Relaxed structures from a DFT study of interstitial He at the 1/2⟨111⟩ screw dislocation in Mo (Im-3m)

They can include metastable forms and reference structures, such as a clean host or a free molecule. Learned potentials proposed many of the starting structures, and made any amorphous part.

The defect in the dipole's cell (HeMo693), relaxed in PBEsol with the first 501 atoms held:
694
Lattice="26.8772 -24.396 1.3538 26.8772 24.396 -1.3538 0 0 8.1315" pbc="T T T"
Mo 27.551 21.079 -1.038
Mo 37.763 12.198 -0.619
Mo 14.741 12.197 -0.55
Mo 18.612 9.994 -0.378
Mo 33.944 9.976 -0.445
Mo 18.611 14.401 -0.379
Mo 33.944 14.419 -0.445
Mo 18.619 5.584 -0.28
Mo 22.465 7.778 -0.258
Mo 30.125 7.75 -0.296
Mo 26.304 9.98 -0.275
Mo 22.466 12.197 -0.3
Mo 30.128 12.197 -0.337
Mo 26.304 14.414 -0.275
Mo 22.464 16.616 -0.258
Mo 30.125 16.645 -0.294
Mo 26.291 5.543 -0.197
Mo 26.291 18.851 -0.195
Mo 30.104 21.093 -0.162
Mo 18.591 1.157 -0.052
Mo 9.552 3.385 -0.087
Mo 22.445 3.35 -0.132
Mo 26.25 1.105 -0.048
Mo 26.25 23.29 -0.046
Mo 9.573 7.785 0.066
Mo 18.54 -3.298 0.217
Mo 14.756 -1.093 0.219
Mo 13.46 5.582 0.335
Mo 13.452 9.99 0.295
Mo 36.489 9.981 0.348
Mo 36.489 14.414 0.348
Mo 4.481 -1.073 0.375
Mo 50.574 -1.123 0.409
Mo 14.707 -5.544 0.492
Mo 8.275 1.167 0.533
Mo 17.328 7.789 0.514
Mo 17.321 12.197 0.467
Mo 32.672 12.197 0.495
Mo 32.671 16.646 0.538
Mo 4.43 3.369 0.609
Mo 21.183 9.991 0.593
Mo 28.854 9.975 0.601
Mo 25.027 12.197 0.622
Mo 21.183 14.403 0.593
Mo 28.854 14.42 0.602
Mo 10.887 -7.77 0.749
Mo 13.476 1.164 0.683
Mo 17.332 3.379 0.684
Mo 28.844 5.531 0.683
Mo 21.181 5.573 0.682
Mo 25.023 7.767 0.661
Mo 25.022 16.627 0.661
Mo 28.843 18.864 0.685
Mo 10.882 -3.336 0.824
Mo 24.998 3.333 0.777
Mo 8.274 5.585 0.841
Mo 24.997 21.062 0.779
Mo 24.946 -1.106 0.948
Mo 21.143 1.14 0.86
Mo 7.066 -5.528 0.996
Mo 17.288 -1.068 1.019
Mo 24.905 -18.852 1.096
Mo 24.905 -5.544 1.097
Mo 21.092 -3.304 1.065
Mo 12.16 3.405 1.129
Mo 12.16 7.783 1.13
Mo 39.037 9.986 1.128
Mo 32.578 -18.811 1.182
Mo 21.071 -16.646 1.194
Mo 28.732 -16.617 1.158
Mo 24.893 -14.415 1.175
Mo 21.069 -12.198 1.237
Mo 28.731 -12.198 1.2
Mo 24.893 -9.98 1.175
Mo 21.071 -7.75 1.196
Mo 28.732 -7.779 1.159
Mo 49.321 -3.351 1.222
Mo 7.031 -1.067 1.238
Mo 17.253 -14.42 1.345
Mo 32.585 -14.402 1.279
Mo 17.252 -9.977 1.346
Mo 17.254 -5.528 1.26
Mo 16.033 9.992 1.327
Mo 35.216 12.198 1.302
Mo 35.217 16.638 1.335
Mo 36.455 -12.198 1.45
Mo 13.438 -3.337 1.432
Mo 3.176 1.141 1.397
Mo 49.269 1.088 1.41
Mo 16.046 5.584 1.418
Mo 31.4 9.973 1.448
Mo 31.4 14.422 1.449
Mo 13.434 -12.198 1.52
Mo 13.433 -7.771 1.506
Mo 19.9 7.787 1.502
Mo 23.747 9.985 1.53
Mo 19.897 12.197 1.456
Mo 27.58 12.197 1.513
Mo 23.747 14.409 1.53
Mo 31.394 18.871 1.538
Mo 10.846 1.166 1.581
Mo 6.988 3.379 1.576
Mo 19.891 3.368 1.649
Mo 23.737 5.558 1.61
Mo 27.576 7.757 1.552
Mo 27.576 16.637 1.553
Mo 23.736 18.836 1.611
Mo 16.045 1.166 1.726
Mo 27.551 3.316 1.671
Mo 27.551 21.079 1.672
Mo 27.5 -23.273 1.845
Mo 9.613 -5.544 1.763
Mo 27.5 -1.123 1.845
Mo 23.697 1.122 1.766
Mo 23.645 -21.079 1.938
Mo 23.645 -3.317 1.94
Mo 19.838 -1.074 1.882
Mo 10.861 5.582 1.923
Mo 41.585 9.981 1.909
Mo 27.46 -18.837 2
Mo 27.46 -5.559 2.001
Mo 5.78 -3.297 2.04
Mo 9.564 -1.092 2.039
Mo 23.621 -16.638 2.058
Mo 31.297 -16.608 2.109
Mo 27.449 -14.409 2.081
Mo 23.616 -12.198 2.098
Mo 27.449 -9.986 2.081
Mo 23.62 -7.758 2.059
Mo 19.802 -5.525 2.075
Mo 15.989 -3.308 2.129
Mo 37.763 12.198 2.091
Mo 19.796 -14.423 2.162
Mo 31.3 -12.198 2.155
Mo 19.796 -9.974 2.163
Mo 1.927 -1.089 2.201
Mo 14.747 7.785 2.193
Mo 14.741 12.197 2.161
Mo 35.164 -14.403 2.285
Mo 15.981 -12.198 2.309
Mo 15.98 -7.759 2.277
Mo 51.823 1.105 2.303
Mo 5.729 1.157 2.31
Mo 14.768 3.384 2.347
Mo 18.612 9.994 2.332
Mo 33.944 9.976 2.265
Mo 18.611 14.401 2.332
Mo 33.944 14.419 2.266
Mo 18.619 5.584 2.431
Mo 30.125 7.75 2.415
Mo 26.304 9.98 2.436
Mo 22.466 12.197 2.411
Mo 30.128 12.197 2.373
Mo 26.304 14.414 2.436
Mo 30.125 16.645 2.417
Mo 39.037 -12.198 2.483
Mo 12.16 -9.986 2.483
Mo 12.16 -5.555 2.483
Mo 12.159 -1.109 2.486
Mo 26.291 5.543 2.514
Mo 22.465 7.778 2.452
Mo 22.464 16.616 2.452
Mo 26.291 18.851 2.515
Mo 30.104 21.093 2.549
Mo 9.552 3.385 2.624
Mo 22.445 3.35 2.579
Mo 26.25 1.105 2.663
Mo 18.591 1.157 2.659
Mo 26.25 23.29 2.665
Mo 26.199 -21.062 2.832
Mo 8.331 -3.307 2.838
Mo 26.198 -3.333 2.834
Mo 22.392 -1.089 2.766
Mo 9.573 7.785 2.777
Mo 22.353 -18.865 2.926
Mo 30.016 -18.822 2.929
Mo 26.174 -16.628 2.949
Mo 26.174 -7.768 2.95
Mo 22.352 -5.531 2.928
Mo 18.54 -3.298 2.928
Mo 14.756 -1.093 2.93
Mo 22.342 -14.42 3.009
Mo 30.013 -14.404 3.018
Mo 26.17 -12.198 2.989
Mo 22.342 -9.975 3.01
Mo 30.013 -9.992 3.018
Mo 13.46 5.582 3.046
Mo 13.452 9.99 3.005
Mo 18.525 -16.647 3.072
Mo 33.869 -16.606 3.099
Mo 18.525 -12.198 3.116
Mo 33.875 -12.198 3.144
Mo 18.525 -7.75 3.074
Mo 4.481 -1.073 3.086
Mo 50.574 -1.123 3.12
Mo 36.489 9.981 3.058
Mo 36.489 14.414 3.059
Mo 14.707 -5.544 3.203
Mo 8.275 1.167 3.243
Mo 17.328 7.789 3.224
Mo 17.321 12.197 3.178
Mo 32.672 12.197 3.205
Mo 32.671 16.646 3.249
Mo 37.745 -14.406 3.317
Mo 14.708 -9.982 3.263
Mo 4.43 3.369 3.32
Mo 21.183 9.991 3.303
Mo 28.854 9.975 3.312
Mo 25.027 12.197 3.332
Mo 21.183 14.403 3.303
Mo 28.854 14.42 3.313
Mo 13.476 1.164 3.394
Mo 17.332 3.379 3.394
Mo 28.844 5.531 3.393
Mo 21.181 5.573 3.393
Mo 25.023 7.767 3.371
Mo 25.022 16.627 3.372
Mo 28.844 18.864 3.396
Mo 10.887 -7.77 3.459
Mo 10.882 -3.336 3.535
Mo 24.998 3.333 3.488
Mo 24.997 21.062 3.489
Mo 21.143 1.14 3.571
Mo 8.274 5.585 3.552
Mo 28.753 -21.045 3.743
Mo 7.066 -5.528 3.707
Mo 17.288 -1.068 3.73
Mo 24.946 -1.106 3.658
Mo 24.905 -18.852 3.806
Mo 24.905 -5.544 3.808
Mo 21.092 -3.304 3.775
Mo 12.16 3.405 3.839
Mo 12.16 7.783 3.84
Mo 39.037 9.986 3.839
Mo 32.578 -18.811 3.893
Mo 21.071 -16.646 3.905
Mo 28.732 -16.617 3.869
Mo 24.893 -14.415 3.885
Mo 21.069 -12.198 3.948
Mo 28.731 -12.198 3.911
Mo 24.893 -9.98 3.886
Mo 21.071 -7.75 3.906
Mo 28.732 -7.779 3.869
Mo 49.321 -3.351 3.932
Mo 7.031 -1.067 3.949
Mo 32.585 -14.402 3.989
Mo 17.254 -5.528 3.97
Mo 16.033 9.992 4.037
Mo 35.216 12.198 4.013
Mo 35.217 16.638 4.045
Mo 17.253 -14.42 4.055
Mo 17.253 -9.977 4.056
Mo 13.438 -3.337 4.143
Mo 3.176 1.141 4.108
Mo 49.269 1.088 4.12
Mo 16.046 5.584 4.129
Mo 13.434 -12.198 4.23
Mo 36.455 -12.198 4.161
Mo 13.433 -7.771 4.217
Mo 19.9 7.787 4.213
Mo 23.747 9.985 4.24
Mo 31.4 9.973 4.158
Mo 19.897 12.197 4.166
Mo 27.58 12.197 4.223
Mo 23.747 14.409 4.24
Mo 31.4 14.422 4.159
Mo 31.394 18.871 4.248
Mo 10.846 1.166 4.292
Mo 6.988 3.379 4.286
Mo 23.737 5.558 4.321
Mo 27.576 7.757 4.262
Mo 27.576 16.637 4.264
Mo 23.736 18.836 4.321
Mo 16.045 1.166 4.437
Mo 27.551 3.316 4.381
Mo 19.891 3.368 4.359
Mo 27.551 21.079 4.383
Mo 9.613 -5.544 4.473
Mo 23.697 1.122 4.476
Mo 27.5 -23.273 4.556
Mo 23.645 -21.079 4.649
Mo 19.838 -1.074 4.593
Mo 27.5 -1.123 4.556
Mo 10.861 5.582 4.634
Mo 41.585 9.981 4.619
Mo 27.46 -18.837 4.71
Mo 27.46 -5.559 4.711
Mo 23.645 -3.317 4.651
Mo 9.564 -1.092 4.749
Mo 23.621 -16.638 4.768
Mo 31.297 -16.608 4.82
Mo 27.449 -14.409 4.792
Mo 23.616 -12.198 4.809
Mo 27.449 -9.986 4.792
Mo 23.62 -7.758 4.77
Mo 19.802 -5.525 4.785
Mo 5.78 -3.298 4.751
Mo 15.989 -3.308 4.839
Mo 37.763 12.198 4.802
Mo 19.796 -14.423 4.873
Mo 31.3 -12.198 4.865
Mo 19.796 -9.974 4.874
Mo 1.927 -1.089 4.911
Mo 14.747 7.785 4.903
Mo 14.741 12.197 4.871
Mo 35.164 -14.403 4.996
Mo 15.981 -12.198 5.019
Mo 15.98 -7.759 4.987
Mo 51.823 1.105 5.013
Mo 5.729 1.157 5.021
Mo 18.612 9.994 5.043
Mo 33.944 9.976 4.976
Mo 18.611 14.401 5.042
Mo 33.944 14.419 4.976
Mo 14.768 3.384 5.058
Mo 18.619 5.584 5.141
Mo 30.125 7.75 5.125
Mo 26.304 9.98 5.146
Mo 22.466 12.197 5.121
Mo 30.128 12.197 5.084
Mo 26.304 14.414 5.146
Mo 30.125 16.645 5.127
Mo 39.037 -12.198 5.193
Mo 12.16 -9.986 5.193
Mo 12.16 -5.555 5.193
Mo 12.159 -1.109 5.196
Mo 26.291 5.543 5.224
Mo 22.465 7.778 5.163
Mo 22.464 16.616 5.163
Mo 26.291 18.851 5.226
Mo 9.552 3.385 5.334
Mo 22.445 3.35 5.289
Mo 30.104 21.093 5.259
Mo 26.25 1.105 5.373
Mo 18.591 1.157 5.369
Mo 26.25 23.29 5.375
Mo 26.199 -21.062 5.543
Mo 8.331 -3.307 5.549
Mo 26.198 -3.333 5.544
Mo 22.392 -1.089 5.476
Mo 9.573 7.785 5.487
Mo 22.353 -18.865 5.636
Mo 30.016 -18.822 5.64
Mo 22.352 -5.531 5.639
Mo 18.54 -3.298 5.638
Mo 14.756 -1.093 5.64
Mo 26.174 -16.628 5.66
Mo 22.342 -14.42 5.719
Mo 30.013 -14.404 5.729
Mo 26.17 -12.198 5.7
Mo 22.342 -9.975 5.72
Mo 30.013 -9.992 5.729
Mo 26.174 -7.768 5.661
Mo 13.452 9.99 5.716
Mo 18.525 -16.647 5.783
Mo 33.869 -16.606 5.809
Mo 18.525 -12.198 5.827
Mo 18.525 -7.75 5.785
Mo 4.481 -1.073 5.796
Mo 50.574 -1.123 5.83
Mo 13.46 5.582 5.756
Mo 36.489 9.981 5.769
Mo 36.489 14.414 5.769
Mo 33.875 -12.198 5.854
Mo 14.707 -5.544 5.913
Mo 17.328 7.789 5.935
Mo 17.321 12.197 5.888
Mo 32.672 12.197 5.916
Mo 37.745 -14.406 6.027
Mo 14.708 -9.982 5.973
Mo 8.275 1.167 5.954
Mo 4.43 3.369 6.03
Mo 21.183 9.991 6.014
Mo 28.854 9.975 6.022
Mo 25.027 12.197 6.043
Mo 21.183 14.403 6.014
Mo 28.854 14.42 6.024
Mo 32.671 16.646 5.96
Mo 13.476 1.164 6.105
Mo 17.332 3.379 6.105
Mo 28.844 5.531 6.104
Mo 21.181 5.573 6.103
Mo 25.023 7.767 6.082
Mo 25.022 16.627 6.083
Mo 28.844 18.864 6.107
Mo 10.887 -7.77 6.17
Mo 10.882 -3.336 6.245
Mo 24.998 3.333 6.198
Mo 24.997 21.062 6.2
Mo 21.143 1.14 6.281
Mo 8.274 5.585 6.262
Mo 7.066 -5.528 6.417
Mo 17.288 -1.068 6.44
Mo 24.946 -1.106 6.369
Mo 28.753 -21.045 6.454
Mo 24.905 -18.852 6.517
Mo 24.905 -5.544 6.518
Mo 21.092 -3.304 6.486
Mo 39.037 9.986 6.549
Mo 32.578 -18.811 6.603
Mo 21.071 -16.646 6.615
Mo 28.732 -16.617 6.579
Mo 24.893 -14.415 6.596
Mo 28.731 -12.198 6.621
Mo 24.893 -9.98 6.596
Mo 21.071 -7.75 6.617
Mo 28.732 -7.779 6.58
Mo 49.321 -3.351 6.643
Mo 12.16 3.405 6.55
Mo 12.16 7.783 6.551
Mo 32.585 -14.402 6.7
Mo 21.069 -12.198 6.658
Mo 17.254 -5.528 6.681
Mo 7.031 -1.067 6.659
Mo 16.033 9.992 6.748
Mo 35.216 12.198 6.724
Mo 17.253 -14.42 6.766
Mo 17.253 -9.977 6.767
Mo 3.176 1.141 6.819
Mo 49.269 1.088 6.83
Mo 16.046 5.584 6.839
Mo 35.217 16.638 6.756
Mo 13.434 -12.198 6.941
Mo 36.455 -12.198 6.871
Mo 13.433 -7.771 6.927
Mo 13.438 -3.337 6.854
Mo 19.9 7.787 6.924
Mo 31.4 9.973 6.869
Mo 19.897 12.197 6.877
Mo 27.58 12.197 6.934
Mo 31.4 14.422 6.87
Mo 10.846 1.166 7.003
Mo 6.988 3.379 6.997
Mo 23.737 5.558 7.032
Mo 27.576 7.757 6.973
Mo 23.747 9.985 6.951
Mo 23.747 14.409 6.951
Mo 27.576 16.637 6.974
Mo 23.736 18.836 7.032
Mo 31.394 18.871 6.959
Mo 16.045 1.166 7.148
Mo 27.551 3.316 7.092
Mo 19.891 3.368 7.07
Mo 9.613 -5.544 7.184
Mo 23.697 1.122 7.187
Mo 27.5 -23.273 7.266
Mo 19.838 -1.074 7.304
Mo 27.5 -1.123 7.266
Mo 10.861 5.582 7.345
Mo 41.585 9.981 7.329
Mo 23.645 -21.079 7.359
Mo 27.46 -18.837 7.421
Mo 27.46 -5.559 7.421
Mo 23.645 -3.317 7.361
Mo 23.621 -16.638 7.479
Mo 31.297 -16.608 7.53
Mo 27.449 -14.409 7.502
Mo 23.616 -12.198 7.519
Mo 27.449 -9.986 7.502
Mo 23.62 -7.758 7.48
Mo 19.802 -5.525 7.496
Mo 5.78 -3.297 7.462
Mo 15.989 -3.308 7.55
Mo 9.564 -1.092 7.46
Mo 19.796 -14.423 7.583
Mo 31.3 -12.198 7.575
Mo 19.796 -9.974 7.584
Mo 1.927 -1.089 7.622
Mo 14.747 7.785 7.614
Mo 35.164 -14.403 7.705
Mo 15.981 -12.198 7.729
Mo 15.98 -7.759 7.698
Mo 51.823 1.105 7.724
Mo 5.729 1.157 7.732
Mo 14.768 3.384 7.769
Mo 39.037 -12.198 7.903
Mo 12.16 -9.986 7.904
Mo 12.16 -5.555 7.904
Mo 12.159 -1.109 7.907
Mo 22.392 -1.089 8.187
Mo 26.199 -21.062 8.253
Mo 22.353 -18.865 8.346
Mo 22.352 -5.531 8.349
Mo 8.33 -3.307 8.26
Mo 26.198 -3.333 8.254
Mo 30.016 -18.822 8.35
Mo 26.174 -16.628 8.37
Mo 22.342 -14.42 8.429
Mo 30.013 -14.404 8.439
Mo 26.17 -12.198 8.41
Mo 22.342 -9.975 8.43
Mo 30.013 -9.992 8.439
Mo 26.174 -7.768 8.371
Mo 18.525 -16.647 8.493
Mo 33.869 -16.606 8.519
Mo 18.525 -12.198 8.537
Mo 18.525 -7.75 8.495
Mo 33.875 -12.198 8.564
Mo 37.745 -14.406 8.737
Mo 14.708 -9.982 8.684
Mo 28.753 -21.045 9.164
Mo 30.101 3.305 -0.17
Mo 44.135 5.528 -0.099
Mo 40.311 3.333 0.057
Mo 40.31 7.771 0.145
Mo 33.861 -3.376 0.219
Mo 46.77 -3.37 0.298
Mo 42.936 -1.172 0.374
Mo 36.488 5.554 0.389
Mo 46.718 1.074 0.528
Mo 32.67 7.752 0.532
Mo 37.746 -9.991 0.611
Mo 37.744 -5.583 0.59
Mo 36.412 1.171 0.616
Mo 32.65 3.307 0.669
Mo 46.682 5.525 0.718
Mo 21.181 18.821 0.686
Mo 41.627 -7.788 0.848
Mo 28.803 1.089 0.842
Mo 42.871 3.311 0.768
Mo 32.6 -1.155 0.944
Mo 42.859 7.76 0.92
Mo 28.751 -3.351 1.032
Mo 41.653 -3.386 1.024
Mo 39.125 1.21 0.961
Mo 45.5 -5.589 1.082
Mo 39.038 5.561 1.111
Mo 32.575 -5.587 1.184
Mo 32.585 -9.995 1.279
Mo 36.449 -3.376 1.284
Mo 45.471 -1.158 1.314
Mo 35.216 7.762 1.327
Mo 16.034 14.4 1.331
Mo 36.452 -7.786 1.429
Mo 35.199 3.327 1.459
Mo 31.392 5.527 1.529
Mo 19.902 16.606 1.506
He 38.428 -0.787 1.566
Mo 41.651 1.101 1.574
Mo 45.424 3.3 1.571
Mo 40.33 -9.994 1.655
Mo 40.35 -5.601 1.713
Mo 31.358 1.075 1.719
Mo 41.585 5.545 1.835
Mo 44.208 -7.794 1.875
Mo 35.169 -1.155 1.865
Mo 31.303 -3.371 1.959
Mo 31.296 -7.788 2.109
Mo 44.216 -3.383 2.053
Mo 37.763 3.342 2.143
Mo 37.764 7.774 2.097
Mo 35.15 -5.591 2.202
Mo 40.488 -1.144 2.188
Mo 48.024 -1.141 2.216
Mo 35.163 -9.994 2.288
Mo 33.943 5.53 2.339
Mo 44.171 1.068 2.379
Mo 47.971 3.304 2.419
Mo 39.042 -7.794 2.497
Mo 30.104 3.304 2.541
Mo 39.094 -3.471 2.554
Mo 33.911 1.073 2.569
Mo 44.133 5.528 2.611
Mo 30.052 -1.14 2.746
Mo 42.931 -5.594 2.79
Mo 40.319 3.349 2.78
Mo 30.013 -5.576 2.928
Mo 33.867 -3.383 2.926
Mo 40.311 7.771 2.856
Mo 46.77 -3.371 3.009
Mo 33.866 -7.794 3.1
Mo 42.919 -1.171 3.096
Mo 36.492 5.549 3.099
Mo 37.71 -1.383 3.156
Mo 46.719 1.075 3.239
Mo 32.67 7.753 3.243
Mo 37.745 -9.994 3.322
Mo 37.743 -5.604 3.303
Mo 36.462 1.068 3.337
Mo 32.655 3.302 3.378
Mo 46.681 5.525 3.429
Mo 21.182 18.82 3.396
Mo 42.87 3.308 3.479
Mo 41.631 -7.794 3.562
Mo 32.604 -1.157 3.645
Mo 28.803 1.088 3.553
Mo 42.857 7.757 3.63
Mo 28.751 -3.351 3.742
Mo 39.049 1.087 3.723
Mo 45.498 -5.587 3.795
Mo 41.671 -3.416 3.751
Mo 39.036 5.56 3.821
Mo 32.575 -5.589 3.892
Mo 32.585 -9.994 3.99
Mo 36.42 -3.431 4.007
Mo 45.478 -1.156 4.025
Mo 35.215 7.763 4.036
Mo 16.035 14.4 4.043
Mo 36.45 -7.793 4.141
Mo 35.21 3.311 4.158
Mo 31.393 5.527 4.239
Mo 19.901 16.606 4.216
Mo 41.623 1.095 4.287
Mo 45.419 3.297 4.282
Mo 40.33 -9.993 4.367
Mo 40.35 -5.597 4.435
Mo 31.357 1.076 4.426
Mo 41.587 5.547 4.549
Mo 44.208 -7.795 4.586
Mo 35.12 -1.171 4.59
Mo 31.302 -3.372 4.668
Mo 31.295 -7.789 4.821
Mo 44.212 -3.378 4.766
Mo 40.385 -1.163 4.848
Mo 37.758 3.333 4.843
Mo 37.764 7.772 4.807
Mo 35.142 -5.604 4.918
Mo 48.02 -1.142 4.926
Mo 35.163 -9.994 4.999
Mo 33.941 5.534 5.046
Mo 44.167 1.064 5.087
Mo 47.97 3.304 5.13
Mo 39.041 -7.789 5.21
Mo 39.048 -3.418 5.25
Mo 33.903 1.074 5.273
Mo 30.103 3.305 5.25
Mo 44.135 5.528 5.321
Mo 42.931 -5.595 5.507
Mo 30.054 -1.142 5.457
Mo 40.32 3.335 5.47
Mo 30.014 -5.575 5.639
Mo 33.848 -3.389 5.638
Mo 37.707 -1.17 5.637
Mo 40.31 7.773 5.565
Mo 46.771 -3.372 5.721
Mo 33.868 -7.79 5.813
Mo 42.924 -1.165 5.816
Mo 36.487 5.554 5.803
Mo 37.746 -9.993 6.033
Mo 37.741 -5.59 6.017
Mo 36.433 1.109 6.05
Mo 46.719 1.075 5.951
Mo 32.67 7.753 5.952
Mo 32.654 3.303 6.088
Mo 46.681 5.524 6.139
Mo 21.182 18.82 6.107
Mo 42.865 3.308 6.191
Mo 41.629 -7.791 6.272
Mo 28.804 1.088 6.262
Mo 42.857 7.757 6.341
Mo 32.584 -1.155 6.359
Mo 39.062 1.134 6.43
Mo 45.499 -5.588 6.504
Mo 28.75 -3.351 6.452
Mo 41.642 -3.386 6.455
Mo 39.04 5.555 6.529
Mo 32.573 -5.586 6.607
Mo 32.584 -9.997 6.701
Mo 36.409 -3.409 6.691
Mo 45.474 -1.157 6.731
Mo 35.215 7.763 6.747
Mo 16.035 14.4 6.753
Mo 36.451 -7.788 6.854
Mo 35.201 3.325 6.869
Mo 31.393 5.527 6.949
Mo 19.902 16.606 6.927
Mo 41.632 1.078 6.992
Mo 45.418 3.297 6.991
Mo 40.331 -9.993 7.077
Mo 40.341 -5.582 7.145
Mo 31.351 1.077 7.138
Mo 44.209 -7.795 7.297
Mo 35.105 -1.15 7.273
Mo 41.59 5.55 7.255
Mo 31.301 -3.37 7.383
Mo 31.296 -7.789 7.531
Mo 44.214 -3.383 7.475
Mo 37.746 3.372 7.546
Mo 37.764 7.771 7.516
Mo 35.15 -5.587 7.632
Mo 40.337 -1.153 7.551
Mo 48.02 -1.142 7.638
Mo 35.163 -9.994 7.708
Mo 44.169 1.069 7.799
Mo 47.971 3.304 7.84
Mo 33.94 5.537 7.756
Mo 39.04 -7.787 7.919
Mo 39.029 -3.376 7.964
Mo 33.892 1.082 7.988
Mo 37.522 -1.062 8.118
Mo 42.93 -5.588 8.212
Mo 30.048 -1.141 8.169
Mo 30.014 -5.576 8.35
Mo 33.868 -7.792 8.524
